Relaxed structures: Cmcm KCuO2(010) on Fm-3m NaBr(100)

3 cells of KCuO2(010) on 4 of NaBr(100), with [100] along [011]; the film is strained by +2.7% and −3.2% in the plane and +0.2% along its normal. The learned potential PET-MAD placed the film on the substrate, for up to three pairs of terminations. DFT then relaxed up to 6 Å on each side of the interface, with the rest of the substrate held and the rest of the film rigid, and the same atoms of each slab alone.

The interface (28 Br, 24 Cu, 24 K, 28 Na and 48 O atoms), relaxed in r2SCAN+rVV10:
152
Lattice="4.165 0 0 0 16.6598 0 0 0 56" pbc="T T F"
Br 2.084 2.077 6.697
Br 2.084 6.242 6.697
Br 2.084 10.407 6.697
Br 2.084 14.572 6.697
Na 0.003 4.162 6.827
Na 0.003 8.327 6.827
Na 0.003 12.492 6.827
Na 0.003 16.657 6.827
Na 2.091 2.085 9.688
Br 0 4.162 9.725
Na 2.091 6.25 9.688
Br 0 8.327 9.725
Na 2.091 10.415 9.688
Br 0 12.492 9.725
Na 2.091 14.58 9.688
Br 0 16.657 9.725
Na 0 0 12.658
Br 2.083 2.083 12.658
Na 0 4.165 12.658
Br 2.083 6.247 12.658
Na 0 8.33 12.658
Br 2.083 10.412 12.658
Na 0 12.495 12.658
Br 2.083 14.577 12.658
Br 0 0 15.603
Na 2.083 2.083 15.603
Br 0 4.165 15.603
Na 2.083 6.247 15.603
Br 0 8.33 15.603
Na 2.083 10.412 15.603
Br 0 12.495 15.603
Na 2.083 14.577 15.603
Na 0 0 18.548
Br 2.083 2.083 18.548
Na 0 4.165 18.548
Br 2.083 6.247 18.548
Na 0 8.33 18.548
Br 2.083 10.412 18.548
Na 0 12.495 18.548
Br 2.083 14.577 18.548
Na 2.095 2.093 21.506
Br 0.012 4.169 21.539
Na 2.095 6.242 21.506
Br 0.012 8.345 21.512
Na 2.095 10.409 21.519
Br 0.013 12.498 21.463
Na 2.096 14.588 21.519
Br 0.013 16.651 21.517
Na 0.027 12.497 24.308
Br 2.104 2.057 24.44
Br 2.104 6.288 24.443
Na 0.026 8.421 24.448
Br 2.108 10.468 24.527
Br 2.108 14.529 24.526
Na 0.026 16.581 24.465
Na 0.023 4.174 24.585
K 2.149 12.541 27.511
K 2.153 1.44 27.593
K 2.152 6.987 27.588
O 0.069 0.082 28.511
O 0.069 2.797 28.519
O 0.068 5.629 28.519
O 0.067 8.343 28.511
O 0.066 11.191 28.512
O 0.067 13.894 28.512
Cu 0.08 4.213 29.677
Cu 0.078 9.768 29.665
Cu 0.076 12.543 29.75
Cu 0.08 15.317 29.665
Cu 0.078 1.436 29.753
Cu 0.076 6.99 29.754
O 0.09 0.013 30.905
O 0.09 2.856 30.913
O 0.089 5.57 30.913
O 0.087 8.413 30.905
O 0.087 11.12 30.905
O 0.089 13.966 30.905
K 2.171 4.213 32.069
K 2.168 9.768 32.062
K 2.171 15.318 32.062
K 0.098 1.436 33.148
K 0.098 6.99 33.148
K 0.098 12.543 33.148
O 2.181 0.072 34.299
O 2.181 2.801 34.3
O 2.181 5.625 34.299
O 2.181 8.355 34.3
O 2.181 11.179 34.299
O 2.181 13.908 34.3
Cu 2.181 1.436 35.535
Cu 2.181 4.214 35.477
Cu 2.181 6.99 35.535
Cu 2.181 9.767 35.477
Cu 2.181 12.543 35.535
Cu 2.181 15.32 35.477
O 2.181 0.025 36.714
O 2.18 2.849 36.713
O 2.181 5.578 36.714
O 2.18 8.402 36.713
O 2.181 11.131 36.714
O 2.18 13.955 36.713
K 0.098 4.213 37.865
K 0.098 9.766 37.865
K 0.098 15.319 37.865
K 2.181 1.436 38.956
K 2.181 6.99 38.956
K 2.181 12.543 38.956
O 0.099 0.072 40.107
O 0.098 2.801 40.108
O 0.099 5.625 40.107
O 0.098 8.355 40.108
O 0.099 11.179 40.107
O 0.098 13.908 40.108
Cu 0.099 1.436 41.343
Cu 0.099 4.214 41.285
Cu 0.099 6.99 41.343
Cu 0.099 9.767 41.285
Cu 0.099 12.543 41.343
Cu 0.099 15.32 41.285
O 0.098 0.025 42.522
O 0.097 2.849 42.521
O 0.098 5.578 42.522
O 0.097 8.402 42.521
O 0.098 11.131 42.522
O 0.097 13.955 42.521
K 2.181 4.213 43.673
K 2.181 9.766 43.673
K 2.181 15.319 43.673
K 0.104 1.434 44.754
K 0.104 6.987 44.754
K 0.104 12.541 44.754
O 2.181 0.081 45.903
O 2.181 2.791 45.901
O 2.181 5.634 45.903
O 2.181 8.344 45.901
O 2.181 11.187 45.903
O 2.181 13.897 45.901
Cu 2.184 1.437 47.142
Cu 2.184 4.212 47.059
Cu 2.184 6.99 47.142
Cu 2.184 9.765 47.059
Cu 2.184 12.544 47.142
Cu 2.184 15.319 47.059
O 2.184 0.015 48.298
O 2.184 2.858 48.3
O 2.184 5.568 48.298
O 2.184 8.411 48.3
O 2.184 11.122 48.298
O 2.184 13.964 48.3
K 0.103 4.215 49.285
K 0.103 9.768 49.285
K 0.103 15.321 49.285

The strained slab of Cmcm KCuO2(010) alone (24 Cu, 24 K and 48 O atoms), relaxed in r2SCAN+rVV10:
96
Lattice="4.165 0 0 0 16.6598 0 0 0 35.84" pbc="T T F"
K 2.19 1.44 7.048
K 2.192 6.994 7.045
K 2.187 12.546 7.046
O 0.104 0.084 8.035
O 0.107 2.795 8.035
O 0.108 5.637 8.034
O 0.104 8.348 8.034
O 0.103 11.19 8.035
O 0.102 13.901 8.035
Cu 0.113 4.216 9.19
Cu 0.107 9.768 9.19
Cu 0.108 15.322 9.191
Cu 0.109 1.439 9.273
Cu 0.109 6.992 9.272
Cu 0.106 12.545 9.274
O 0.112 0.017 10.43
O 0.116 2.86 10.429
O 0.117 5.57 10.429
O 0.108 8.412 10.429
O 0.11 11.122 10.43
O 0.111 13.966 10.429
K 2.2 4.216 11.577
K 2.192 9.767 11.58
K 2.194 15.32 11.581
K 0.12 1.438 12.658
K 0.12 6.991 12.658
K 0.12 12.544 12.658
O 2.203 0.074 13.809
O 2.202 2.803 13.81
O 2.203 5.627 13.809
O 2.202 8.356 13.81
O 2.203 11.18 13.809
O 2.202 13.909 13.81
Cu 2.203 1.438 15.046
Cu 2.202 4.215 14.987
Cu 2.203 6.991 15.046
Cu 2.202 9.769 14.987
Cu 2.203 12.544 15.046
Cu 2.202 15.322 14.987
O 2.202 0.026 16.224
O 2.201 2.85 16.223
O 2.202 5.58 16.224
O 2.201 8.403 16.223
O 2.202 11.133 16.224
O 2.201 13.957 16.223
K 0.119 4.214 17.375
K 0.119 9.768 17.375
K 0.119 15.321 17.375
K 2.202 1.438 18.466
K 2.202 6.991 18.466
K 2.202 12.544 18.466
O 0.12 0.074 19.617
O 0.119 2.803 19.618
O 0.12 5.627 19.617
O 0.119 8.356 19.618
O 0.12 11.18 19.617
O 0.119 13.909 19.618
Cu 0.12 4.215 20.795
Cu 0.12 9.769 20.795
Cu 0.12 15.322 20.795
Cu 0.12 1.438 20.854
Cu 0.12 6.991 20.854
Cu 0.12 12.544 20.854
O 0.119 0.026 22.032
O 0.119 2.85 22.031
O 0.119 5.58 22.032
O 0.119 8.403 22.031
O 0.119 11.133 22.032
O 0.119 13.957 22.031
K 2.202 4.214 23.183
K 2.202 9.768 23.183
K 2.202 15.321 23.183
K 0.125 1.436 24.264
K 0.125 6.989 24.264
K 0.125 12.542 24.264
O 2.202 0.082 25.413
O 2.202 2.792 25.412
O 2.202 5.635 25.413
O 2.202 8.346 25.412
O 2.202 11.189 25.413
O 2.202 13.899 25.412
Cu 2.205 4.214 26.569
Cu 2.205 9.767 26.569
Cu 2.205 15.32 26.569
Cu 2.205 1.439 26.652
Cu 2.205 6.992 26.652
Cu 2.205 12.545 26.652
O 2.206 0.017 27.808
O 2.205 2.86 27.81
O 2.206 5.57 27.808
O 2.205 8.413 27.81
O 2.206 11.123 27.808
O 2.205 13.966 27.81
K 0.124 4.216 28.795
K 0.124 9.769 28.795
K 0.124 15.323 28.795
